Relaxed crystal structures

SbBr3 (Pnma), relaxed in HSE06+D3:
{"group": "Pnma", "cell": {"a": 8.03, "b": 9.591, "c": 6.649}, "sites": [["Sb", "4c", 0.0176, 0.25, 0.0206], ["Br", "4c", 0.436, 0.25, 0.8453], ["Br", "8d", 0.1864, 0.5636, 0.8628]]}

YSb15Br48 (Cm), relaxed in HSE06+D3:
{"group": "Cm", "cell": {"a": 20.69, "b": 19.08, "c": 13.235, "beta": 129.76}, "sites": [["Y", "2a", 0, 0, 0], ["Sb", "2a", 0.0368, 0, 0.5255], ["Sb", "2a", 0.2747, 0, 0.5329], ["Sb", "2a", 0.2838, 0, 0.0466], ["Sb", "2a", 0.5338, 0, 0.5253], ["Sb", "2a", 0.5406, 0, 0.031], ["Sb", "2a", 0.7824, 0, 0.0497], ["Sb", "2a", 0.7858, 0, 0.5536], ["Sb", "4b", 0.0544, 0.2497, 0.5687], ["Sb", "4b", 0.0582, 0.2365, 0.064], ["Sb", "4b", 0.3045, 0.2418, 0.5461], ["Sb", "4b", 0.305, 0.2456, 0.0468], ["Br", "2a", 0.0611, 0, 0.2475], ["Br", "2a", 0.074, 0, 0.7476], ["Br", "2a", 0.32, 0, 0.3956], ["Br", "2a", 0.3279, 0, 0.9084], ["Br", "2a", 0.5762, 0, 0.7513], ["Br", "2a", 0.5809, 0, 0.2554], ["Br", "2a", 0.8231, 0, 0.8979], ["Br", "2a", 0.8301, 0, 0.4162], ["Br", "4b", 0.0113, 0.2517, 0.8366], ["Br", "4b", 0.0134, 0.2492, 0.3439], ["Br", "4b", 0.1171, 0.093, 0.0464], ["Br", "4b", 0.1376, 0.4067, 0.5696], ["Br", "4b", 0.1407, 0.0943, 0.577], ["Br", "4b", 0.1441, 0.4071, 0.0753], ["Br", "4b", 0.194, 0.1541, 0.3774], ["Br", "4b", 0.1995, 0.1543, 0.884], ["Br", "4b", 0.2038, 0.3413, 0.885], ["Br", "4b", 0.2094, 0.3425, 0.3936], ["Br", "4b", 0.2633, 0.2481, 0.189], ["Br", "4b", 0.264, 0.2497, 0.6894], ["Br", "4b", 0.3806, 0.0922, 0.7014], ["Br", "4b", 0.3837, 0.4068, 0.2101], ["Br", "4b", 0.3887, 0.0934, 0.2087], ["Br", "4b", 0.3937, 0.4103, 0.7268], ["Br", "4b", 0.4443, 0.3475, 0.0177], ["Br", "4b", 0.45, 0.3428, 0.5233], ["Br", "4b", 0.4517, 0.1552, 0.523], ["Br", "4b", 0.4618, 0.163, 0.0333]]}

GaSb15Br48 (Cm), relaxed in HSE06+D3:
{"group": "Cm", "cell": {"a": 20.642, "b": 19.511, "c": 13.393, "beta": 130.26}, "sites": [["Ga", "2a", 0, 0, 0], ["Sb", "2a", 0.1102, 0, 0.576], ["Sb", "2a", 0.3556, 0, 0.5888], ["Sb", "2a", 0.3572, 0, 0.0987], ["Sb", "2a", 0.6111, 0, 0.0775], ["Sb", "2a", 0.6168, 0, 0.5864], ["Sb", "2a", 0.8623, 0, 0.6001], ["Sb", "2a", 0.8763, 0, 0.1337], ["Sb", "4b", 0.0944, 0.2563, 0.0847], ["Sb", "4b", 0.0968, 0.2558, 0.5904], ["Sb", "4b", 0.3422, 0.2471, 0.5571], ["Sb", "4b", 0.3468, 0.2444, 0.0651], ["Br", "2a", 0.0703, 0, 0.7177], ["Br", "2a", 0.0737, 0, 0.2205], ["Br", "2a", 0.31, 0, 0.3647], ["Br", "2a", 0.3175, 0, 0.8762], ["Br", "2a", 0.5713, 0, 0.2197], ["Br", "2a", 0.575, 0, 0.7265], ["Br", "2a", 0.8221, 0, 0.3777], ["Br", "2a", 0.8457, 0, 0.9052], ["Br", "4b", 0.0062, 0.0924, 0.415], ["Br", "4b", 0.0057, 0.0952, 0.9055], ["Br", "4b", 0.0075, 0.4084, 0.9162], ["Br", "4b", 0.0139, 0.4084, 0.4258], ["Br", "4b", 0.1351, 0.2519, 0.446], ["Br", "4b", 0.136, 0.2532, 0.9435], ["Br", "4b", 0.1922, 0.1628, 0.2413], ["Br", "4b", 0.1946, 0.1592, 0.7432], ["Br", "4b", 0.1997, 0.3476, 0.2444], ["Br", "4b", 0.2057, 0.3445, 0.7544], ["Br", "4b", 0.2532, 0.092, 0.5489], ["Br", "4b", 0.2558, 0.0927, 0.0548], ["Br", "4b", 0.2592, 0.408, 0.5552], ["Br", "4b", 0.2676, 0.409, 0.0649], ["Br", "4b", 0.383, 0.2457, 0.7794], ["Br", "4b", 0.387, 0.2472, 0.2872], ["Br", "4b", 0.4443, 0.1538, 0.602], ["Br", "4b", 0.4468, 0.3384, 0.6028], ["Br", "4b", 0.4501, 0.1527, 0.1122], ["Br", "4b", 0.4516, 0.3364, 0.1122]]}

TlSb15Br48 (Cm), relaxed in HSE06+D3:
{"group": "Cm", "cell": {"a": 20.7, "b": 19.522, "c": 13.437, "beta": 130.26}, "sites": [["Tl", "2a", 0, 0, 0], ["Sb", "2a", 0.0858, 0, 0.5541], ["Sb", "2a", 0.3355, 0, 0.077], ["Sb", "2a", 0.3364, 0, 0.5693], ["Sb", "2a", 0.5882, 0, 0.0551], ["Sb", "2a", 0.5946, 0, 0.563], ["Sb", "2a", 0.8369, 0, 0.5756], ["Sb", "2a", 0.8475, 0, 0.1034], ["Sb", "4b", 0.071, 0.2548, 0.0597], ["Sb", "4b", 0.0747, 0.2544, 0.5681], ["Sb", "4b", 0.3188, 0.2433, 0.5329], ["Sb", "4b", 0.3245, 0.2453, 0.0425], ["Br", "2a", 0.0463, 0, 0.6955], ["Br", "2a", 0.0592, 0, 0.2307], ["Br", "2a", 0.2882, 0, 0.3439], ["Br", "2a", 0.2953, 0, 0.8551], ["Br", "2a", 0.5482, 0, 0.1965], ["Br", "2a", 0.5533, 0, 0.7032], ["Br", "2a", 0.7978, 0, 0.355], ["Br", "2a", 0.8182, 0, 0.8821], ["Br", "4b", 0.1128, 0.2503, 0.4241], ["Br", "4b", 0.1147, 0.2542, 0.9218], ["Br", "4b", 0.1679, 0.1606, 0.2161], ["Br", "4b", 0.1726, 0.1586, 0.722], ["Br", "4b", 0.1755, 0.3453, 0.222], ["Br", "4b", 0.1827, 0.3436, 0.7305], ["Br", "4b", 0.2343, 0.0926, 0.0335], ["Br", "4b", 0.2351, 0.0919, 0.533], ["Br", "4b", 0.235, 0.4077, 0.5312], ["Br", "4b", 0.241, 0.4082, 0.0392], ["Br", "4b", 0.3598, 0.2447, 0.7548], ["Br", "4b", 0.3642, 0.2475, 0.2635], ["Br", "4b", 0.4201, 0.3361, 0.5733], ["Br", "4b", 0.4236, 0.1522, 0.5814], ["Br", "4b", 0.4278, 0.1538, 0.0895], ["Br", "4b", 0.4288, 0.3378, 0.0903], ["Br", "4b", 0.4829, 0.4071, 0.3957], ["Br", "4b", 0.4851, 0.0916, 0.8944], ["Br", "4b", 0.4853, 0.3972, 0.8733], ["Br", "4b", 0.4919, 0.0916, 0.403]]}

TmSb15Br48 (Cm), relaxed in HSE06+D3:
{"group": "Cm", "cell": {"a": 20.668, "b": 19.102, "c": 13.229, "beta": 129.77}, "sites": [["Tm", "2a", 0, 0, 0], ["Sb", "2a", 0.0355, 0, 0.5243], ["Sb", "2a", 0.2741, 0, 0.5322], ["Sb", "2a", 0.2828, 0, 0.0458], ["Sb", "2a", 0.5334, 0, 0.5247], ["Sb", "2a", 0.5402, 0, 0.0303], ["Sb", "2a", 0.7825, 0, 0.049], ["Sb", "2a", 0.7853, 0, 0.5541], ["Sb", "4b", 0.0536, 0.2496, 0.5681], ["Sb", "4b", 0.0565, 0.2366, 0.0632], ["Sb", "4b", 0.3036, 0.2415, 0.5448], ["Sb", "4b", 0.3041, 0.2452, 0.0458], ["Br", "2a", 0.0593, 0, 0.2432], ["Br", "2a", 0.0732, 0, 0.7467], ["Br", "2a", 0.3194, 0, 0.3948], ["Br", "2a", 0.3269, 0, 0.9075], ["Br", "2a", 0.5757, 0, 0.7507], ["Br", "2a", 0.5804, 0, 0.2547], ["Br", "2a", 0.8247, 0, 0.8989], ["Br", "2a", 0.8295, 0, 0.4163], ["Br", "4b", 0.0101, 0.2518, 0.8359], ["Br", "4b", 0.0125, 0.2493, 0.3431], ["Br", "4b", 0.1142, 0.0922, 0.044], ["Br", "4b", 0.1373, 0.4067, 0.5692], ["Br", "4b", 0.1394, 0.0941, 0.5751], ["Br", "4b", 0.1436, 0.4072, 0.0744], ["Br", "4b", 0.1931, 0.1538, 0.376], ["Br", "4b", 0.1982, 0.1542, 0.8829], ["Br", "4b", 0.2032, 0.341, 0.884], ["Br", "4b", 0.2086, 0.3422, 0.3925], ["Br", "4b", 0.262, 0.2478, 0.1876], ["Br", "4b", 0.2631, 0.2493, 0.6881], ["Br", "4b", 0.3799, 0.0921, 0.7007], ["Br", "4b", 0.3831, 0.4068, 0.21], ["Br", "4b", 0.3879, 0.0933, 0.2079], ["Br", "4b", 0.3933, 0.4106, 0.7276], ["Br", "4b", 0.4427, 0.3472, 0.0166], ["Br", "4b", 0.449, 0.3426, 0.5226], ["Br", "4b", 0.4511, 0.1552, 0.5225], ["Br", "4b", 0.4608, 0.1626, 0.0327]]}

ScSb15Br48 (Cm), relaxed in HSE06+D3:
{"group": "Cm", "cell": {"a": 20.583, "b": 19.291, "c": 13.221, "beta": 129.9}, "sites": [["Sc", "2a", 0, 0, 0], ["Sb", "2a", 0.023, 0, 0.5182], ["Sb", "2a", 0.2613, 0, 0.5233], ["Sb", "2a", 0.2692, 0, 0.0404], ["Sb", "2a", 0.5243, 0, 0.5218], ["Sb", "2a", 0.5308, 0, 0.0269], ["Sb", "2a", 0.7775, 0, 0.5568], ["Sb", "2a", 0.7791, 0, 0.0453], ["Sb", "4b", 0.042, 0.246, 0.0583], ["Sb", "4b", 0.0423, 0.2507, 0.5638], ["Sb", "4b", 0.2912, 0.2402, 0.5364], ["Sb", "4b", 0.2927, 0.2434, 0.0398], ["Br", "2a", 0.0474, 0, 0.2256], ["Br", "2a", 0.062, 0, 0.7416], ["Br", "2a", 0.308, 0, 0.3877], ["Br", "2a", 0.3126, 0, 0.9008], ["Br", "2a", 0.5667, 0, 0.7478], ["Br", "2a", 0.5716, 0, 0.2521], ["Br", "2a", 0.8193, 0, 0.4151], ["Br", "2a", 0.8262, 0, 0.9022], ["Br", "4b", 0.001, 0.2507, 0.3385], ["Br", "4b", 0.1005, 0.0915, 0.0361], ["Br", "4b", 0.1263, 0.0934, 0.5658], ["Br", "4b", 0.1284, 0.4073, 0.5671], ["Br", "4b", 0.1347, 0.408, 0.0709], ["Br", "4b", 0.1796, 0.1541, 0.366], ["Br", "4b", 0.184, 0.1546, 0.8751], ["Br", "4b", 0.1949, 0.3406, 0.8807], ["Br", "4b", 0.1976, 0.3413, 0.3872], ["Br", "4b", 0.2505, 0.2478, 0.1815], ["Br", "4b", 0.2509, 0.2479, 0.6804], ["Br", "4b", 0.3668, 0.0911, 0.6924], ["Br", "4b", 0.3749, 0.0925, 0.2025], ["Br", "4b", 0.3769, 0.4071, 0.2083], ["Br", "4b", 0.3849, 0.4106, 0.7271], ["Br", "4b", 0.4304, 0.3375, 0.0131], ["Br", "4b", 0.4373, 0.3408, 0.518], ["Br", "4b", 0.4402, 0.1544, 0.5182], ["Br", "4b", 0.4467, 0.1543, 0.0234], ["Br", "4b", 0.4978, 0.2456, 0.8312]]}

BiSb15Br48 (Cm), relaxed in HSE06+D3:
{"group": "Cm", "cell": {"a": 20.821, "b": 19.178, "c": 13.291, "beta": 129.66}, "sites": [["Bi", "2a", 0, 0, 0], ["Sb", "2a", 0.0106, 0, 0.5133], ["Sb", "2a", 0.2577, 0, 0.9899], ["Sb", "2a", 0.2593, 0, 0.4903], ["Sb", "2a", 0.5094, 0, 0.512], ["Sb", "2a", 0.511, 0, 0.0134], ["Sb", "2a", 0.7589, 0, 0.4891], ["Sb", "2a", 0.7601, 0, 0.9911], ["Sb", "4b", 0.0279, 0.2499, 0.5092], ["Sb", "4b", 0.0291, 0.2474, 0.0124], ["Sb", "4b", 0.2778, 0.2477, 0.0303], ["Sb", "4b", 0.278, 0.2493, 0.5305], ["Br", "2a", 0.048, 0, 0.8598], ["Br", "2a", 0.0503, 0, 0.3697], ["Br", "2a", 0.2992, 0, 0.2142], ["Br", "2a", 0.3012, 0, 0.7149], ["Br", "2a", 0.5506, 0, 0.3702], ["Br", "2a", 0.552, 0, 0.8714], ["Br", "2a", 0.7986, 0, 0.7137], ["Br", "2a", 0.8015, 0, 0.2151], ["Br", "4b", 0.1085, 0.0951, 0.1709], ["Br", "4b", 0.1117, 0.4068, 0.673], ["Br", "4b", 0.113, 0.0934, 0.6722], ["Br", "4b", 0.1132, 0.4069, 0.1743], ["Br", "4b", 0.1739, 0.156, 0.9843], ["Br", "4b", 0.1755, 0.1566, 0.4863], ["Br", "4b", 0.1761, 0.3429, 0.4873], ["Br", "4b", 0.1776, 0.3427, 0.9885], ["Br", "4b", 0.2372, 0.2499, 0.8065], ["Br", "4b", 0.2375, 0.2503, 0.3068], ["Br", "4b", 0.3605, 0.093, 0.0337], ["Br", "4b", 0.361, 0.4069, 0.5335], ["Br", "4b", 0.3619, 0.0932, 0.5351], ["Br", "4b", 0.3632, 0.4074, 0.0346], ["Br", "4b", 0.4238, 0.3436, 0.8468], ["Br", "4b", 0.4258, 0.1566, 0.3491], ["Br", "4b", 0.4255, 0.3431, 0.3483], ["Br", "4b", 0.4285, 0.1581, 0.8514], ["Br", "4b", 0.4864, 0.2494, 0.1521], ["Br", "4b", 0.4871, 0.2503, 0.6514]]}

LuSb15Br48 (Cm), relaxed in HSE06+D3:
{"group": "Cm", "cell": {"a": 20.658, "b": 19.115, "c": 13.228, "beta": 129.79}, "sites": [["Lu", "2a", 0, 0, 0], ["Sb", "2a", 0.035, 0, 0.5246], ["Sb", "2a", 0.273, 0, 0.5312], ["Sb", "2a", 0.2823, 0, 0.0459], ["Sb", "2a", 0.533, 0, 0.525], ["Sb", "2a", 0.54, 0, 0.0306], ["Sb", "2a", 0.7826, 0, 0.0494], ["Sb", "2a", 0.785, 0, 0.555], ["Sb", "4b", 0.0531, 0.2497, 0.5684], ["Sb", "4b", 0.056, 0.2374, 0.0632], ["Sb", "4b", 0.303, 0.2413, 0.5447], ["Sb", "4b", 0.3038, 0.245, 0.046], ["Br", "2a", 0.0587, 0, 0.2426], ["Br", "2a", 0.0728, 0, 0.7472], ["Br", "2a", 0.3186, 0, 0.3943], ["Br", "2a", 0.3263, 0, 0.9074], ["Br", "2a", 0.5753, 0, 0.7511], ["Br", "2a", 0.5802, 0, 0.2551], ["Br", "2a", 0.825, 0, 0.8995], ["Br", "2a", 0.8291, 0, 0.417], ["Br", "4b", 0.0095, 0.2521, 0.8358], ["Br", "4b", 0.0121, 0.2494, 0.3435], ["Br", "4b", 0.1135, 0.0924, 0.0436], ["Br", "4b", 0.137, 0.4068, 0.5697], ["Br", "4b", 0.1388, 0.0941, 0.5752], ["Br", "4b", 0.1436, 0.4073, 0.075], ["Br", "4b", 0.1921, 0.1539, 0.3756], ["Br", "4b", 0.1976, 0.1542, 0.8829], ["Br", "4b", 0.2031, 0.341, 0.8845], ["Br", "4b", 0.2083, 0.3421, 0.3928], ["Br", "4b", 0.2618, 0.2477, 0.1879], ["Br", "4b", 0.2626, 0.2493, 0.6882], ["Br", "4b", 0.3789, 0.092, 0.7001], ["Br", "4b", 0.3831, 0.4068, 0.2104], ["Br", "4b", 0.3874, 0.0932, 0.2081], ["Br", "4b", 0.3931, 0.4106, 0.7282], ["Br", "4b", 0.4422, 0.3462, 0.0169], ["Br", "4b", 0.4484, 0.3425, 0.5228], ["Br", "4b", 0.4506, 0.155, 0.5226], ["Br", "4b", 0.4603, 0.1618, 0.0324]]}

AlSb15Br48 (Cm), relaxed in HSE06+D3:
{"group": "Cm", "cell": {"a": 20.637, "b": 19.522, "c": 13.389, "beta": 130.3}, "sites": [["Al", "2a", 0, 0, 0], ["Sb", "2a", 0.1141, 0, 0.5784], ["Sb", "2a", 0.3591, 0, 0.5916], ["Sb", "2a", 0.361, 0, 0.1014], ["Sb", "2a", 0.6151, 0, 0.0806], ["Sb", "2a", 0.6209, 0, 0.5899], ["Sb", "2a", 0.8669, 0, 0.6039], ["Sb", "2a", 0.8821, 0, 0.1404], ["Sb", "4b", 0.0985, 0.2564, 0.0878], ["Sb", "4b", 0.1007, 0.2563, 0.5936], ["Sb", "4b", 0.3462, 0.2475, 0.5604], ["Sb", "4b", 0.3508, 0.2439, 0.0682], ["Br", "2a", 0.0744, 0, 0.7203], ["Br", "2a", 0.0757, 0, 0.2193], ["Br", "2a", 0.3133, 0, 0.3673], ["Br", "2a", 0.3212, 0, 0.8787], ["Br", "2a", 0.5755, 0, 0.2231], ["Br", "2a", 0.5792, 0, 0.7303], ["Br", "2a", 0.826, 0, 0.3809], ["Br", "2a", 0.851, 0, 0.9087], ["Br", "4b", 0.0095, 0.0923, 0.4169], ["Br", "4b", 0.01, 0.0938, 0.9107], ["Br", "4b", 0.0114, 0.4085, 0.9191], ["Br", "4b", 0.0179, 0.4085, 0.4292], ["Br", "4b", 0.1389, 0.2522, 0.4492], ["Br", "4b", 0.1402, 0.2535, 0.9467], ["Br", "4b", 0.1964, 0.163, 0.2447], ["Br", "4b", 0.198, 0.1593, 0.7456], ["Br", "4b", 0.2037, 0.3477, 0.2476], ["Br", "4b", 0.2101, 0.3446, 0.7583], ["Br", "4b", 0.2568, 0.092, 0.5518], ["Br", "4b", 0.2595, 0.0926, 0.0576], ["Br", "4b", 0.2636, 0.4081, 0.559], ["Br", "4b", 0.2729, 0.4092, 0.07], ["Br", "4b", 0.3871, 0.2458, 0.7828], ["Br", "4b", 0.391, 0.2469, 0.2904], ["Br", "4b", 0.448, 0.1539, 0.605], ["Br", "4b", 0.4511, 0.3384, 0.6062], ["Br", "4b", 0.4543, 0.1522, 0.1156], ["Br", "4b", 0.4556, 0.3358, 0.1151]]}

InSb15Br48 (Cm), relaxed in HSE06+D3:
{"group": "Cm", "cell": {"a": 20.466, "b": 19.527, "c": 13.363, "beta": 129.55}, "sites": [["In", "2a", 0, 0, 0], ["Sb", "2a", 0.0013, 0, 0.5397], ["Sb", "2a", 0.2416, 0, 0.0225], ["Sb", "2a", 0.2557, 0, 0.5233], ["Sb", "2a", 0.5026, 0, 0.0456], ["Sb", "2a", 0.5036, 0, 0.5413], ["Sb", "2a", 0.7575, 0, 0.5216], ["Sb", "2a", 0.762, 0, 0.0226], ["Sb", "4b", 0.2392, 0.2585, 0.0283], ["Sb", "4b", 0.2409, 0.2505, 0.5351], ["Sb", "4b", 0.4893, 0.2495, 0.5065], ["Sb", "4b", 0.4915, 0.2452, 0.0091], ["Br", "2a", 0.1743, 0, 0.1417], ["Br", "2a", 0.213, 0, 0.6636], ["Br", "2a", 0.4617, 0, 0.3191], ["Br", "2a", 0.4622, 0, 0.8234], ["Br", "2a", 0.7194, 0, 0.1622], ["Br", "2a", 0.7206, 0, 0.6702], ["Br", "2a", 0.9685, 0, 0.7882], ["Br", "2a", 0.9704, 0, 0.3254], ["Br", "4b", 0.0292, 0.2502, 0.7279], ["Br", "4b", 0.0331, 0.2546, 0.2318], ["Br", "4b", 0.0901, 0.3518, 0.0516], ["Br", "4b", 0.092, 0.3435, 0.5517], ["Br", "4b", 0.0932, 0.1582, 0.5539], ["Br", "4b", 0.1013, 0.1709, 0.0514], ["Br", "4b", 0.1541, 0.0922, 0.8588], ["Br", "4b", 0.154, 0.4078, 0.3657], ["Br", "4b", 0.155, 0.0928, 0.3656], ["Br", "4b", 0.1579, 0.4082, 0.8637], ["Br", "4b", 0.2813, 0.2503, 0.3917], ["Br", "4b", 0.2822, 0.2508, 0.8887], ["Br", "4b", 0.3323, 0.1609, 0.1845], ["Br", "4b", 0.3426, 0.1577, 0.6925], ["Br", "4b", 0.3438, 0.3423, 0.6931], ["Br", "4b", 0.3495, 0.3453, 0.1897], ["Br", "4b", 0.3969, 0.4067, 0.4871], ["Br", "4b", 0.398, 0.0909, 0.0026], ["Br", "4b", 0.3994, 0.092, 0.4951], ["Br", "4b", 0.4325, 0.4043, 0.0297]]}
